Relaxed crystal structures

LaAuOTe (P4/nmm), relaxed in r2SCAN:
{"group": "P4/nmm", "origin": 2, "cell": {"a": 4.216, "c": 9.945}, "sites": [["La", "2c", 0.25, 0.25, 0.3818], ["Au", "2a", 0.75, 0.25, 0], ["Te", "2c", 0.25, 0.25, 0.8004], ["O", "2b", 0.75, 0.25, 0.5]]}

LaMgSbO (P4/nmm), relaxed in r2SCAN:
{"group": "P4/nmm", "origin": 2, "cell": {"a": 4.35, "c": 9.684}, "sites": [["La", "2c", 0.25, 0.25, 0.3875], ["Mg", "2a", 0.75, 0.25, 0], ["Sb", "2c", 0.25, 0.25, 0.8125], ["O", "2b", 0.75, 0.25, 0.5]]}

LaInGeO (P4/nmm), relaxed in r2SCAN:
{"group": "P4/nmm", "origin": 2, "cell": {"a": 4.284, "c": 9.343}, "sites": [["La", "2c", 0.25, 0.25, 0.3795], ["In", "2a", 0.75, 0.25, 0], ["Ge", "2c", 0.25, 0.25, 0.8069], ["O", "2b", 0.75, 0.25, 0.5]]}
